Relaxed surfaces of Zr2ZnN (C2/m)

Miller indices refer to the conventional cell with roughly a = 5.5 Å, b = 9.6 Å, c = 7.1 Å, beta = 105.1°. A slab's termination, or an adsorbate's site, needn't be the most stable one. Unless it was free, the lattice is the bulk crystal's, which may come from another functional.

A (001) slab (6 N, 6 Zn and 12 Zr atoms), relaxed in LDA with the first 9 atoms held:
24
Lattice="5.5118 0 0 -2.7424 4.7812 0 0 0 26.918" pbc="T T F"
Zn 2.756 0 12.414
Zn -1.371 2.391 12.414
Zn 1.385 2.391 12.414
Zr 2.762 4.768 14.504
Zr 2.755 1.607 14.734
Zr 0.023 3.189 14.734
N 0.923 1.594 15.916
N 3.634 3.217 15.916
N 0.982 4.752 15.916
Zr 3.708 0.006 7.688
Zr 0.914 1.577 7.688
Zr -1.839 3.22 7.688
N 1.803 0.007 8.929
N -0.891 1.568 8.929
N 1.87 3.229 8.935
Zr 2.765 1.599 10.093
Zr 0.012 3.194 10.093
Zr 0.006 0.01 10.336
Zr 1.827 0 17.144
Zr -0.909 1.585 17.144
Zr 1.856 3.204 17.251
Zn 0.422 0.728 19.354
Zn 3.183 0.851 19.352
Zn -0.846 3.184 19.352

A (100) slab (24 N, 24 Zn and 48 Zr atoms), relaxed in LDA with the first 44 atoms held:
96
Lattice="9.539 0 0 0 14.4847 0 0 0 25.6876" pbc="T T F"
Zr 3.191 2.242 10.91
Zr 6.348 2.242 10.91
Zr 3.191 9.484 10.91
Zr 6.348 9.484 10.91
Zr 0 2.026 10.991
Zr 0 9.268 10.991
Zn 4.769 0 11.508
N 1.532 3.621 11.508
N 4.769 3.621 11.508
N 8.007 3.621 11.508
Zn 4.769 7.242 11.508
N 1.532 10.864 11.508
N 4.769 10.864 11.508
N 8.007 10.864 11.508
Zr 0 5.216 12.025
Zr 0 12.459 12.025
Zr 3.191 5.001 12.106
Zr 6.348 5.001 12.106
Zr 3.191 12.243 12.106
Zr 6.348 12.243 12.106
Zn 2.385 0.351 12.844
Zn 7.154 0.351 12.844
Zn 2.385 7.594 12.844
Zn 7.154 7.594 12.844
Zr 1.579 2.944 13.582
Zr 7.96 2.944 13.582
Zr 1.579 10.186 13.582
Zr 7.96 10.186 13.582
Zr 4.769 2.728 13.663
Zr 4.769 9.971 13.663
Zn 0 0.702 14.18
N 0 4.324 14.18
N 3.237 4.324 14.18
N 6.302 4.324 14.18
Zn 0 7.945 14.18
N 0 11.566 14.18
N 3.237 11.566 14.18
N 6.302 11.566 14.18
Zr 4.769 5.919 14.697
Zr 4.769 13.161 14.697
Zr 1.579 5.703 14.778
Zr 7.96 5.703 14.778
Zr 1.579 12.945 14.778
Zr 7.96 12.945 14.778
Zr 4.769 1.653 8.302
Zr 1.572 8.681 8.34
Zr 7.967 8.681 8.34
Zr 1.619 1.488 8.369
Zr 7.92 1.488 8.369
N 3.204 3.013 8.727
N 6.335 3.013 8.727
Zr 4.769 8.414 8.685
N 3.192 10.003 8.701
N 6.347 10.003 8.701
N 0 2.838 8.798
N 0 10.073 8.775
Zn 0 13.734 8.929
Zr 4.769 11.38 9.28
Zn 3.498 13.841 9.306
Zn 6.041 13.841 9.306
Zr 1.555 4.282 9.402
Zr 7.984 4.282 9.402
Zr 4.769 4.446 9.431
Zr 1.587 11.475 9.383
Zr 7.952 11.475 9.383
Zn 0 6.641 9.503
Zn 2.536 6.83 10.117
Zn 7.003 6.83 10.117
Zn 1.612 14.255 10.645
Zn 7.927 14.255 10.645
Zn 3.157 8.174 15.042
Zn 6.382 8.174 15.042
Zn 2.234 1.115 15.571
Zn 7.305 1.115 15.571
Zn 4.769 1.304 16.185
Zr 0 3.499 16.257
Zr 3.215 3.663 16.286
Zr 6.324 3.663 16.286
Zr 3.182 10.954 16.304
Zr 6.357 10.954 16.304
Zn 1.272 8.588 16.382
Zn 8.267 8.588 16.382
Zr 0 11.049 16.408
Zn 4.769 8.696 16.759
N 4.769 5.107 16.89
N 4.769 12.357 16.913
N 1.566 4.932 16.961
N 7.973 4.932 16.961
N 1.577 12.426 16.987
N 7.962 12.426 16.987
Zr 0 14.015 17.003
Zr 3.151 6.457 17.319
Zr 6.388 6.457 17.319
Zr 3.198 13.748 17.347
Zr 6.341 13.748 17.347
Zr 0 6.292 17.386

A (13-1) slab (24 N, 24 Zn and 48 Zr atoms), relaxed in LDA with the first 44 atoms held:
96
Lattice="9.5624 0 0 -3.1763 14.4828 0 0 0 25.6628" pbc="T T F"
Zr 0.004 4.994 10.923
Zr 6.368 4.999 10.905
Zr -0.002 12.24 10.905
Zr 3.197 12.235 10.923
Zr 3.206 5.221 10.961
Zr 6.399 12.462 10.961
Zn 4.781 0 11.499
N 1.597 3.621 11.499
N 4.755 3.633 11.45
N 8 3.608 11.547
Zn -1.588 7.241 11.499
N 1.631 10.849 11.547
N -1.614 10.875 11.45
N 4.79 10.862 11.499
Zr -0.013 2.02 12.036
Zr 3.18 9.262 12.036
Zr 3.189 2.248 12.074
Zr 6.388 2.243 12.093
Zr 0.018 9.484 12.093
Zr 6.382 9.489 12.074
Zn 0.799 6.892 12.831
Zn 5.58 6.892 12.831
Zn -0.79 14.133 12.831
Zn 3.992 14.133 12.831
Zr 1.579 4.299 13.57
Zr 4.777 4.294 13.589
Zr 7.98 4.522 13.626
Zr -1.592 11.536 13.589
Zr 4.772 11.541 13.57
Zr 1.61 11.763 13.626
N -0.034 2.934 14.116
N 3.159 10.175 14.116
N 3.211 2.909 14.213
N 6.37 2.921 14.164
Zn 3.185 6.542 14.164
N 0.001 10.163 14.164
N 6.404 10.15 14.213
Zn 6.378 13.783 14.164
Zr 4.76 1.321 14.702
Zr 7.963 1.548 14.74
Zr -1.609 8.562 14.702
Zr 1.593 8.79 14.74
Zr 1.599 1.543 14.758
Zr 4.792 8.785 14.758
Zr 1.606 5.814 8.335
Zr 4.784 5.837 8.313
Zr 1.594 12.884 8.307
Zr -1.562 12.957 8.364
Zr 4.774 13 8.36
N 3.185 4.437 8.72
N -0.006 4.459 8.738
N 6.407 4.48 8.69
Zr 7.981 6.026 8.676
N -0.02 11.481 8.712
N 3.202 11.543 8.723
N 6.41 11.593 8.777
Zn 0.002 0.757 8.927
Zn 3.5 0.656 9.321
Zn 6.07 0.651 9.296
Zr 7.961 3.034 9.303
Zr 4.774 3.085 9.344
Zr 1.62 3.013 9.369
Zr -1.607 10.103 9.413
Zr 1.62 10.152 9.394
Zr 4.797 10.202 9.385
Zn 3.229 7.84 9.499
Zn 5.797 7.671 10.071
Zn 0.721 7.607 10.185
Zn 1.607 0.231 10.637
Zn 7.947 0.23 10.639
Zn 0.019 6.312 15.024
Zn 6.359 6.311 15.026
Zn 4.069 13.418 15.478
Zn -1.007 13.354 15.592
Zr 6.397 10.922 16.25
Zn 1.561 13.185 16.164
Zr 3.192 3.457 16.319
Zr 6.346 3.529 16.294
Zn 4.467 5.886 16.342
Zr -0.006 10.822 16.278
Zr 3.17 10.873 16.269
Zr 0.005 3.508 16.36
Zn 1.897 5.891 16.367
Zn 7.964 5.786 16.736
N 4.781 2.105 16.943
N 7.972 2.083 16.925
N -1.619 9.432 16.885
N 1.588 9.482 16.94
Zr -0.014 0.516 16.987
N 1.559 2.062 16.973
N 4.811 9.544 16.951
Zr 6.36 0.728 17.328
Zr 0.016 8.025 17.303
Zr 6.353 8.068 17.299
Zr 3.183 0.705 17.35
Zr 3.196 8.141 17.356

A (13-2) slab (15 N, 15 Zn and 30 Zr atoms), relaxed in LDA with the first 24 atoms held:
60
Lattice="8.524 0 0 1.7729 9.3966 0 0 0 25.4951" pbc="T T F"
Zn 3.257 9.109 11.081
Zr 5.459 2.185 12.109
Zr 6.063 5.326 12.125
N 6.603 0.328 12.192
Zn 2.669 1.917 12.234
Zr 9.178 4.721 12.234
Zn 3.555 6.616 12.234
N 7.817 6.616 12.234
Zr 6.457 8.51 12.233
N 7.258 3.507 12.276
Zr 9.571 7.905 12.342
Zr 8.402 1.65 12.358
Zn 3.854 4.123 13.386
Zr 6.66 0.34 14.43
Zr 7.83 6.595 14.414
Zn 4.152 1.63 14.538
N 8.414 1.63 14.538
Zr 7.054 3.524 14.538
N 8.973 4.739 14.496
Zn 5.039 6.328 14.538
Zr 3.024 9.131 14.539
Zr 1.645 2.919 14.647
N 9.629 7.917 14.58
Zr 2.248 6.06 14.663
N 3.467 0.949 7.575
Zr 2.383 2.764 7.592
N 4.13 4.088 7.555
Zr 3.001 5.944 7.589
N 4.677 7.224 7.575
Zr 6.407 8.508 7.745
Zr 5.295 2.258 7.789
Zr 5.905 5.333 7.78
Zn 9.262 7.893 7.808
Zn 8.151 1.785 7.854
Zr 3.414 9.079 8.023
Zn 1.196 4.649 9.356
Zr 3.684 0.92 9.857
N 5.414 2.23 9.931
N 5.998 5.3 9.926
Zn 2.076 7.025 9.931
Zr 4.857 7.176 9.854
Zr 6.754 0.306 9.962
Zn 1.199 2.15 9.975
Zr 7.236 3.48 9.972
Zr 4.052 4.094 9.975
Zr 7.831 6.636 9.983
N 6.631 8.489 9.962
Zn 5.995 8.572 15.293
Zr 3.688 4.155 16.523
Zn 5.641 1.496 16.708
Zr 8.501 1.617 16.717
Zr 9.603 7.917 16.726
Zr 9.165 4.723 16.76
Zn 6.529 6.019 16.76
Zr 2.861 1.082 16.933
N 1.83 2.913 16.917
N 2.361 6.022 16.932
N 2.886 9.156 16.949
Zr 3.997 7.318 16.955
Zn 6.516 3.673 17.336
